Relaxed structures from a DFT study of the Si vacancy at the Si core of the Frank partial of vacancy type in SiC (P63mc)

They can include metastable forms and reference structures, such as a clean host or a free molecule. Learned potentials proposed many of the starting structures, and made any amorphous part.

The defect in the dipole's cell (C360Si359, charge -3, net moment 1 μB), relaxed in r2SCAN:
719
Lattice="15.9459 -19.0004 0.0069 16.0182 19.0004 0.1043 0 0 12.3107" pbc="T T T"
C 15.936 -9.074 0.032
Si 19.471 -8.442 0.047
C 14.19 -6.485 0.047
C 21.253 -9 0.051
Si 24.802 -8.033 0.066
C 19.471 -6.559 0.064
C 24.801 -6.168 0.07
Si 15.975 -5.932 0.061
Si 21.227 -5.88 0.072
C 16.016 -4.062 0.089
C 21.224 -4.028 0.088
C 10.704 -3.705 0.061
Si 17.779 -3.443 0.092
Si 22.961 -3.352 0.106
Si 12.542 -3.335 0.091
C 17.843 -1.571 0.118
Si 16.115 -0.936 0.131
Si 21.288 -0.933 0.132
C 16.114 0.929 0.145
C 21.232 0.897 0.128
Si 19.526 1.535 0.127
C 8.99 2.867 0.114
C 24.721 3.118 0.133
C 14.294 3.41 0.141
C 19.5 3.41 0.114
Si 10.734 3.749 0.143
Si 21.276 3.954 0.111
Si 16.038 4.053 0.125
C 10.692 5.607 0.108
Si 7.121 5.747 0.064
C 21.287 5.829 0.094
C 16.015 5.927 0.106
Si 12.462 6.378 0.108
Si 17.781 6.56 0.098
C 7.132 7.654 0.064
C 12.472 8.255 0.091
C 17.773 8.454 0.084
Si 10.665 8.691 0.084
Si 15.998 9.074 0.085
C 10.667 10.57 0.067
C 12.681 -1.509 0.165
C 23.042 -1.507 0.16
Si 10.974 -0.868 0.219
Si 14.385 1.55 0.176
C 11.039 0.921 0.277
Si 9.219 1.026 0.39
Si 24.313 1.337 0.358
Si 6.355 0.227 1.224
C 7.997 -3.32 1.407
Si 4.459 -2.31 1.423
C 4.504 -0.361 1.351
Si 0.787 0.317 1.439
C 16.791 -16.757 1.484
C 18.625 -14.204 1.526
C 13.242 -14.037 1.518
Si 15.035 -13.495 1.524
Si 20.408 -13.522 1.549
C 15.048 -11.57 1.548
C 9.738 -11.092 1.531
Si 13.289 -10.823 1.544
C 7.948 -8.387 1.509
Si 11.516 -8.143 1.544
C 6.167 -5.68 1.48
Si 7.97 -5.228 1.466
C 2.638 -2.909 1.453
C 6.354 2.285 1.48
Si 2.664 2.872 1.478
C 20.406 -11.592 1.575
Si 18.609 -11.002 1.564
C 18.597 -9.103 1.58
C 13.268 -8.926 1.558
C 23.928 -8.75 1.604
Si 16.828 -8.461 1.576
Si 22.12 -8.311 1.597
C 16.836 -6.572 1.597
C 22.114 -6.45 1.608
C 11.517 -6.259 1.557
Si 18.602 -5.944 1.605
Si 13.335 -5.83 1.587
Si 23.868 -5.723 1.616
C 18.626 -4.075 1.627
C 13.388 -3.98 1.626
C 23.837 -3.918 1.626
Si 15.171 -3.418 1.632
Si 20.377 -3.417 1.631
Si 9.813 -3.01 1.603
Si 25.476 -2.962 1.612
C 29.108 -2.931 1.582
Si 24.189 -1.101 1.635
C 30.895 -0.309 1.559
C 25.304 0.421 1.627
Si 27.197 0.518 1.559
C 27.381 2.516 1.606
Si 29.194 3.014 1.604
Si 8.038 3.309 1.628
C 8.034 5.22 1.615
C 23.942 5.661 1.641
C 18.647 5.921 1.639
Si 25.77 5.999 1.63
Si 9.781 6.101 1.64
Si 15.133 6.534 1.643
Si 20.428 6.489 1.633
C 9.803 7.984 1.625
Si 7.987 8.376 1.605
C 15.127 8.42 1.627
C 20.422 8.379 1.621
Si 23.999 8.717 1.624
Si 13.333 8.945 1.626
Si 18.663 9.066 1.621
C 13.32 10.841 1.61
C 18.646 10.966 1.607
Si 11.511 11.316 1.604
Si 22.205 11.407 1.606
Si 16.863 11.627 1.606
C 11.492 13.233 1.593
C 16.85 13.546 1.59
Si 13.22 14.1 1.59
Si 18.642 14.168 1.582
Si 14.97 16.756 1.569
C 15.258 -1.554 1.669
C 20.439 -1.563 1.661
Si 13.538 -0.914 1.701
Si 18.703 -0.941 1.66
C 13.561 0.928 1.729
C 18.675 0.922 1.667
Si 22.226 1.488 1.656
Si 16.953 1.559 1.681
C 11.68 3.323 1.693
C 16.896 3.436 1.665
C 22.109 3.356 1.656
Si 23.901 3.809 1.664
Si 13.413 3.991 1.678
Si 18.653 4.042 1.654
C 13.375 5.841 1.65
C 9.945 -1.177 1.788
Si 11.824 1.509 1.79
C 8.762 -0.069 2.039
C 7.284 -0.562 2.609
Si 7.179 -2.513 2.901
Si 3.568 0.3 2.922
C 14.052 -16.696 3.035
Si 15.872 -16.108 3.034
Si 8.849 -7.852 3.048
C 8.832 -5.95 3.023
Si 5.314 -4.954 3.012
C 5.35 -3.008 2.972
C 1.735 -0.33 2.962
C 3.593 2.234 3.006
Si 5.404 2.905 3.029
C 15.921 -14.175 3.059
Si 17.713 -13.563 3.069
Si 12.391 -13.301 3.066
C 17.721 -11.641 3.096
C 12.392 -11.376 3.08
Si 15.943 -10.974 3.092
Si 21.267 -10.889 3.122
Si 10.643 -10.566 3.07
C 15.935 -9.075 3.109
C 21.253 -9.004 3.13
C 10.604 -8.669 3.075
Si 14.177 -8.366 3.102
Si 19.473 -8.441 3.124
Si 24.805 -8.043 3.147
C 19.475 -6.555 3.141
C 14.19 -6.486 3.123
C 24.806 -6.183 3.15
Si 15.975 -5.932 3.138
Si 21.233 -5.874 3.148
Si 10.658 -5.571 3.095
Si 26.521 -5.246 3.149
C 10.703 -3.705 3.139
C 26.484 -3.324 3.148
Si 28.17 -2.321 3.135
C 28.084 -0.275 3.111
Si 29.968 0.342 3.121
C 5.389 4.87 3.081
Si 7.121 5.747 3.142
C 7.132 7.653 3.142
C 10.67 10.566 3.147
C 21.305 10.84 3.147
C 15.979 10.973 3.148
Si 14.179 11.553 3.143
Si 19.542 11.578 3.143
C 14.154 13.482 3.126
C 19.533 13.499 3.124
Si 15.932 14.184 3.124
C 15.914 16.108 3.106
Si 17.73 16.746 3.092
C 16.015 -4.062 3.166
C 21.239 -4.015 3.161
Si 17.778 -3.442 3.168
Si 12.541 -3.335 3.169
Si 22.984 -3.328 3.161
C 17.839 -1.571 3.191
C 12.68 -1.509 3.243
C 23.133 -1.443 3.174
Si 16.113 -0.936 3.207
Si 21.337 -0.916 3.181
C 16.114 0.929 3.226
C 21.268 0.902 3.197
Si 24.471 1.24 3.199
Si 19.547 1.533 3.201
C 8.99 2.867 3.192
C 24.74 3.096 3.178
Si 26.566 3.309 3.171
C 14.295 3.411 3.221
C 19.497 3.41 3.193
Si 10.735 3.749 3.221
Si 21.265 3.968 3.188
Si 16.039 4.053 3.205
C 26.618 5.257 3.163
C 10.692 5.607 3.186
C 21.283 5.842 3.175
C 16.016 5.927 3.185
Si 23.082 6.332 3.171
Si 12.463 6.377 3.186
Si 17.782 6.56 3.178
C 23.078 8.21 3.162
C 12.474 8.253 3.169
C 17.774 8.454 3.163
Si 10.667 8.688 3.162
Si 21.326 8.945 3.16
Si 15.999 9.073 3.163
Si 10.973 -0.868 3.297
Si 14.385 1.551 3.256
C 11.038 0.921 3.355
Si 9.219 1.026 3.467
Si 6.353 0.227 4.301
C 4.501 -0.361 4.426
Si 7.969 -5.228 4.544
C 7.997 -3.32 4.485
C 2.636 -2.909 4.528
Si 4.458 -2.31 4.5
Si 0.797 0.314 4.516
C 16.792 -16.758 4.564
C 18.625 -14.204 4.603
C 13.242 -14.036 4.6
Si 15.033 -13.495 4.606
Si 20.408 -13.522 4.627
C 15.048 -11.569 4.627
C 9.734 -11.078 4.602
Si 18.609 -11.002 4.641
Si 13.29 -10.821 4.623
C 13.268 -8.924 4.634
C 7.946 -8.385 4.588
Si 11.515 -8.145 4.621
C 11.516 -6.26 4.634
C 6.166 -5.679 4.559
C 30.939 -0.314 4.639
C 6.354 2.285 4.557
Si 2.662 2.871 4.556
Si 14.978 16.751 4.647
C 20.406 -11.592 4.653
C 18.598 -9.102 4.657
C 23.928 -8.75 4.685
Si 16.828 -8.46 4.652
Si 22.12 -8.311 4.673
C 16.837 -6.571 4.673
C 22.115 -6.449 4.684
Si 18.603 -5.944 4.682
Si 13.334 -5.831 4.664
Si 23.87 -5.72 4.685
C 18.628 -4.074 4.701
C 13.387 -3.981 4.703
C 23.839 -3.914 4.689
Si 15.171 -3.418 4.709
Si 20.38 -3.415 4.698
Si 9.813 -3.011 4.681
Si 25.482 -2.959 4.695
C 29.131 -2.976 4.655
C 15.257 -1.555 4.745
C 20.446 -1.562 4.703
Si 24.201 -1.092 4.714
Si 18.708 -0.942 4.721
C 25.337 0.418 4.739
C 18.686 0.921 4.743
Si 22.26 1.479 4.733
C 27.385 2.516 4.708
Si 29.19 3.009 4.699
Si 8.038 3.309 4.706
C 22.116 3.349 4.713
C 16.9 3.435 4.745
Si 23.905 3.811 4.7
Si 18.658 4.04 4.733
C 8.034 5.22 4.693
C 23.942 5.664 4.698
C 13.375 5.841 4.729
C 18.649 5.92 4.72
Si 25.768 6.017 4.701
Si 9.781 6.102 4.718
Si 15.132 6.535 4.722
Si 20.431 6.487 4.715
C 9.803 7.984 4.704
Si 7.987 8.376 4.684
C 15.127 8.42 4.706
C 20.424 8.378 4.703
Si 23.999 8.72 4.701
Si 13.333 8.946 4.704
Si 18.664 9.065 4.7
C 13.322 10.843 4.687
C 18.646 10.966 4.685
Si 11.512 11.315 4.688
Si 22.205 11.408 4.685
Si 16.863 11.627 4.683
C 11.496 13.229 4.685
C 16.848 13.546 4.666
Si 13.229 14.09 4.665
Si 18.641 14.168 4.659
Si 13.537 -0.914 4.779
Si 27.24 0.494 4.754
C 13.56 0.928 4.807
Si 16.96 1.558 4.758
C 11.679 3.323 4.771
Si 13.413 3.991 4.757
C 9.945 -1.177 4.866
Si 11.824 1.509 4.868
C 8.761 -0.068 5.117
C 7.282 -0.562 5.686
C 5.348 -3.008 6.049
Si 7.178 -2.513 5.979
C 1.744 -0.33 6.041
Si 3.571 0.3 6.001
C 14.044 -16.708 6.12
Si 15.86 -16.113 6.114
C 15.923 -14.175 6.137
Si 17.713 -13.563 6.146
Si 12.386 -13.294 6.147
Si 10.641 -10.566 6.147
Si 8.849 -7.852 6.126
C 8.832 -5.949 6.101
Si 5.313 -4.953 6.089
C 28.236 -0.421 6.069
Si 24.39 1.335 6.052
C 3.595 2.234 6.084
Si 5.405 2.906 6.106
C 17.723 -11.64 6.173
C 12.393 -11.367 6.158
Si 15.947 -10.97 6.169
Si 21.267 -10.887 6.201
C 15.936 -9.072 6.184
C 21.253 -9 6.208
C 10.603 -8.668 6.154
Si 14.177 -8.363 6.178
Si 19.471 -8.442 6.202
Si 24.803 -8.032 6.227
C 19.472 -6.558 6.219
C 14.19 -6.484 6.2
C 24.804 -6.167 6.228
Si 15.975 -5.932 6.214
Si 21.229 -5.877 6.223
Si 10.658 -5.571 6.173
Si 26.519 -5.221 6.234
C 16.016 -4.062 6.242
C 21.229 -4.024 6.234
C 10.703 -3.705 6.216
Si 17.779 -3.443 6.242
Si 12.541 -3.335 6.246
Si 22.969 -3.344 6.217
C 26.483 -3.291 6.237
Si 28.203 -2.305 6.2
C 23.062 -1.494 6.196
Si 21.303 -0.933 6.234
Si 29.957 0.313 6.204
C 24.724 3.132 6.225
C 5.39 4.87 6.158
C 26.601 5.297 6.222
Si 7.121 5.747 6.22
Si 23.093 6.311 6.249
C 7.132 7.654 6.221
C 23.083 8.197 6.242
C 12.472 8.256 6.247
C 17.774 8.454 6.241
Si 10.665 8.691 6.241
Si 21.33 8.941 6.239
Si 15.998 9.074 6.241
C 10.668 10.57 6.228
C 21.307 10.838 6.226
C 15.98 10.974 6.226
Si 14.18 11.556 6.224
Si 19.543 11.577 6.221
C 14.156 13.483 6.21
C 19.532 13.499 6.202
Si 15.934 14.184 6.204
C 15.92 16.105 6.186
Si 17.733 16.746 6.171
C 17.843 -1.572 6.259
C 12.68 -1.509 6.321
Si 16.115 -0.937 6.281
C 16.115 0.928 6.301
C 21.27 0.896 6.272
Si 19.55 1.532 6.278
Si 14.385 1.55 6.333
C 8.989 2.867 6.27
Si 26.569 3.342 6.269
C 14.295 3.41 6.298
C 19.51 3.408 6.272
Si 10.734 3.749 6.299
Si 21.289 3.946 6.262
Si 16.04 4.053 6.282
C 10.692 5.607 6.264
C 21.292 5.824 6.257
C 16.015 5.927 6.263
Si 12.462 6.379 6.264
Si 17.782 6.56 6.256
Si 10.973 -0.868 6.375
C 11.037 0.92 6.432
Si 9.218 1.026 6.545
Si 6.354 0.228 7.38
C 4.501 -0.36 7.506
C 16.797 -16.758 7.639
C 6.166 -5.679 7.636
Si 7.969 -5.227 7.621
C 7.997 -3.319 7.562
C 2.637 -2.908 7.608
Si 4.458 -2.31 7.578
Si 0.807 0.314 7.593
C 6.354 2.285 7.635
Si 2.664 2.873 7.632
C 18.627 -14.202 7.68
C 13.263 -14.007 7.675
Si 15.038 -13.482 7.679
Si 20.409 -13.521 7.705
C 15.058 -11.556 7.703
C 20.407 -11.59 7.731
C 9.73 -11.079 7.683
Si 18.609 -11.002 7.718
Si 13.295 -10.815 7.697
C 18.596 -9.103 7.734
C 13.269 -8.919 7.712
Si 16.827 -8.46 7.73
C 7.946 -8.387 7.666
Si 11.515 -8.145 7.699
C 11.516 -6.26 7.712
Si 13.334 -5.831 7.742
C 29.14 -2.961 7.742
C 30.96 -0.322 7.714
C 16.849 13.547 7.746
Si 13.232 14.1 7.749
Si 18.641 14.168 7.738
Si 14.989 16.749 7.727
C 23.928 -8.744 7.762
Si 22.123 -8.302 7.751
C 16.835 -6.572 7.751
C 22.121 -6.435 7.762
Si 18.6 -5.946 7.759
Si 23.878 -5.685 7.761
C 18.623 -4.077 7.778
C 13.388 -3.981 7.781
C 23.85 -3.863 7.766
Si 15.172 -3.419 7.786
Si 20.374 -3.425 7.774
Si 9.813 -3.011 7.758
Si 25.479 -2.833 7.764
C 15.261 -1.555 7.822
C 20.432 -1.569 7.779
Si 23.936 -1.063 7.789
Si 18.697 -0.946 7.797
C 24.016 0.755 7.807
C 18.681 0.918 7.818
Si 22.192 1.427 7.814
Si 16.955 1.557 7.834
C 27.345 2.75 7.788
Si 29.134 3.01 7.764
Si 8.038 3.309 7.783
C 11.679 3.323 7.848
C 22.14 3.294 7.805
C 16.902 3.434 7.821
Si 23.934 3.757 7.802
Si 13.412 3.992 7.834
Si 18.66 4.04 7.808
C 8.034 5.22 7.771
C 23.947 5.628 7.79
C 13.374 5.842 7.806
C 18.65 5.919 7.796
Si 25.767 6.018 7.778
Si 9.781 6.103 7.796
Si 15.131 6.536 7.799
Si 20.434 6.481 7.791
C 9.802 7.986 7.781
Si 7.986 8.38 7.762
C 15.125 8.422 7.783
C 20.426 8.373 7.779
Si 23.999 8.718 7.78
Si 13.331 8.95 7.782
Si 18.665 9.064 7.777
C 13.319 10.847 7.767
C 18.647 10.965 7.763
Si 11.51 11.325 7.767
Si 22.205 11.408 7.762
Si 16.864 11.627 7.762
C 11.495 13.243 7.765
C 9.945 -1.177 7.944
Si 13.54 -0.914 7.856
C 13.559 0.927 7.883
Si 11.823 1.509 7.944
C 8.761 -0.069 8.195
C 7.283 -0.562 8.764
C 5.349 -3.007 9.128
Si 7.179 -2.513 9.056
C 1.742 -0.329 9.126
Si 3.571 0.301 9.082
C 14.055 -16.699 9.182
Si 15.868 -16.105 9.18
C 15.927 -14.17 9.213
Si 17.715 -13.561 9.223
Si 12.398 -13.275 9.21
C 12.399 -11.356 9.235
Si 15.948 -10.967 9.246
Si 10.64 -10.568 9.228
C 10.603 -8.67 9.233
Si 8.849 -7.852 9.204
C 8.832 -5.949 9.178
Si 5.313 -4.953 9.167
Si 30.009 0.326 9.243
C 3.596 2.235 9.162
Si 5.405 2.906 9.184
C 5.39 4.871 9.236
C 17.724 -11.639 9.252
Si 21.268 -10.884 9.277
C 15.936 -9.071 9.265
C 21.254 -8.996 9.285
Si 14.177 -8.364 9.258
Si 19.469 -8.444 9.279
Si 24.801 -8.022 9.302
C 19.468 -6.562 9.297
C 14.19 -6.485 9.279
C 24.8 -6.151 9.305
Si 15.975 -5.932 9.293
Si 21.223 -5.884 9.302
Si 10.658 -5.571 9.25
Si 26.511 -5.199 9.303
C 16.016 -4.063 9.321
C 21.214 -4.037 9.315
C 10.704 -3.705 9.294
Si 17.779 -3.445 9.322
Si 22.949 -3.369 9.312
Si 12.542 -3.335 9.324
C 26.468 -3.245 9.306
Si 28.213 -2.301 9.281
C 17.845 -1.573 9.343
C 22.987 -1.549 9.326
Si 21.267 -0.96 9.333
C 28.305 -0.411 9.345
C 21.275 0.881 9.343
Si 19.541 1.534 9.349
C 8.989 2.867 9.347
C 19.51 3.407 9.347
Si 26.593 3.428 9.278
Si 21.289 3.941 9.34
C 26.611 5.341 9.336
C 10.692 5.608 9.342
Si 7.121 5.748 9.297
C 21.293 5.817 9.329
C 16.015 5.927 9.339
Si 23.094 6.306 9.326
Si 12.461 6.38 9.341
Si 17.782 6.56 9.332
C 7.132 7.655 9.297
C 23.083 8.194 9.319
C 12.47 8.258 9.324
C 17.773 8.454 9.318
Si 10.663 8.694 9.318
Si 21.331 8.94 9.315
Si 15.998 9.075 9.318
C 10.664 10.574 9.303
C 21.308 10.837 9.303
C 15.98 10.974 9.304
Si 14.18 11.558 9.303
Si 19.543 11.577 9.299
C 14.157 13.486 9.292
C 19.533 13.499 9.28
Si 15.935 14.185 9.285
C 15.921 16.107 9.27
Si 17.734 16.747 9.252
C 12.682 -1.509 9.398
Si 16.116 -0.937 9.36
C 16.111 0.927 9.377
Si 24.91 1.259 9.444
Si 14.383 1.55 9.409
C 24.768 3.116 9.359
C 14.295 3.41 9.375
Si 10.734 3.749 9.376
Si 16.039 4.053 9.358
Si 10.974 -0.868 9.452
C 11.038 0.92 9.51
Si 9.219 1.026 9.622
Si 6.354 0.228 10.458
Si 27.226 0.621 10.473
C 7.997 -3.319 10.64
C 4.502 -0.36 10.585
C 16.796 -16.754 10.715
C 13.251 -14.019 10.747
C 7.945 -8.386 10.743
C 6.166 -5.679 10.713
Si 7.969 -5.227 10.699
C 2.637 -2.908 10.688
Si 4.459 -2.31 10.657
Si 0.806 0.318 10.682
C 6.354 2.285 10.713
Si 2.665 2.874 10.709
C 18.627 -14.201 10.759
Si 15.04 -13.486 10.754
Si 20.409 -13.52 10.782
C 15.053 -11.562 10.781
C 20.407 -11.59 10.808
C 9.729 -11.078 10.771
Si 18.609 -11.002 10.797
Si 13.293 -10.816 10.777
C 18.597 -9.103 10.813
C 13.269 -8.921 10.793
C 23.928 -8.744 10.836
Si 16.827 -8.46 10.809
Si 22.123 -8.302 10.829
Si 11.515 -8.144 10.777
C 16.834 -6.572 10.83
C 22.12 -6.435 10.841
C 11.516 -6.26 10.79
Si 18.6 -5.946 10.838
Si 13.335 -5.831 10.82
Si 23.876 -5.686 10.848
Si 9.813 -3.01 10.836
C 29.129 -2.964 10.832
Si 25.462 -2.834 10.843
C 30.948 -0.309 10.806
C 27.396 2.586 10.814
Si 29.207 3.033 10.824
C 8.034 5.22 10.848
Si 7.986 8.38 10.838
C 13.319 10.847 10.844
C 18.647 10.965 10.841
Si 11.51 11.323 10.837
Si 22.205 11.408 10.839
Si 16.863 11.627 10.84
C 11.493 13.241 10.828
C 16.849 13.546 10.826
Si 13.229 14.096 10.832
Si 18.642 14.168 10.816
Si 14.982 16.754 10.809
C 18.623 -4.077 10.859
C 13.389 -3.981 10.859
C 23.843 -3.862 10.859
Si 15.172 -3.419 10.865
Si 20.374 -3.425 10.862
C 15.261 -1.555 10.902
C 20.43 -1.568 10.889
Si 23.894 -1.056 10.882
Si 13.54 -0.914 10.934
Si 18.695 -0.945 10.889
C 23.884 0.762 10.942
C 18.679 0.919 10.89
Si 22.127 1.434 10.896
Si 16.953 1.557 10.908
Si 8.038 3.309 10.861
C 11.679 3.323 10.925
C 22.124 3.301 10.885
C 16.9 3.435 10.896
Si 23.918 3.768 10.881
Si 13.412 3.991 10.911
Si 18.657 4.041 10.885
C 23.94 5.634 10.871
C 13.375 5.842 10.883
C 18.649 5.919 10.871
Si 25.761 6.021 10.866
Si 9.781 6.102 10.873
Si 15.131 6.535 10.876
Si 20.432 6.483 10.865
C 9.802 7.985 10.858
C 15.125 8.421 10.86
C 20.425 8.374 10.854
Si 23.997 8.719 10.859
Si 13.331 8.949 10.86
Si 18.664 9.064 10.854
C 9.946 -1.177 11.021
C 13.56 0.928 10.961
Si 11.824 1.509 11.022
C 8.762 -0.069 11.272
C 7.284 -0.562 11.842
Si 7.18 -2.513 12.134
Si 5.314 -4.953 12.245
C 5.35 -3.008 12.205
C 1.74 -0.329 12.206
Si 3.571 0.301 12.161
C 3.595 2.235 12.24
C 14.054 -16.689 12.26
Si 15.876 -16.105 12.26
C 15.923 -14.173 12.29
Si 17.715 -13.561 12.301
Si 12.39 -13.299 12.29
C 17.723 -11.64 12.33
C 12.39 -11.375 12.311
Si 15.945 -10.972 12.325
Si 10.641 -10.565 12.307
C 10.604 -8.669 12.311
Si 14.178 -8.364 12.337
Si 8.849 -7.852 12.281
C 8.832 -5.949 12.256
Si 10.659 -5.571 12.328
Si 28.155 -2.303 12.341
C 28.03 -0.259 12.286
Si 29.951 0.352 12.314
Si 5.405 2.906 12.262
C 5.39 4.87 12.314
C 15.917 16.109 12.348
Si 17.733 16.747 12.33
Si 21.267 -10.887 12.354
Si 26.512 -5.227 12.37
C 26.465 -3.292 12.365
Si 26.561 3.313 12.383
C 26.612 5.255 12.395
Si 23.087 6.315 12.404
C 23.08 8.199 12.397
Si 21.328 8.942 12.392
C 21.307 10.838 12.38
C 15.979 10.974 12.381
Si 14.179 11.555 12.381
Si 19.543 11.577 12.377
C 14.156 13.484 12.37
C 19.534 13.498 12.358
Si 15.934 14.185 12.362
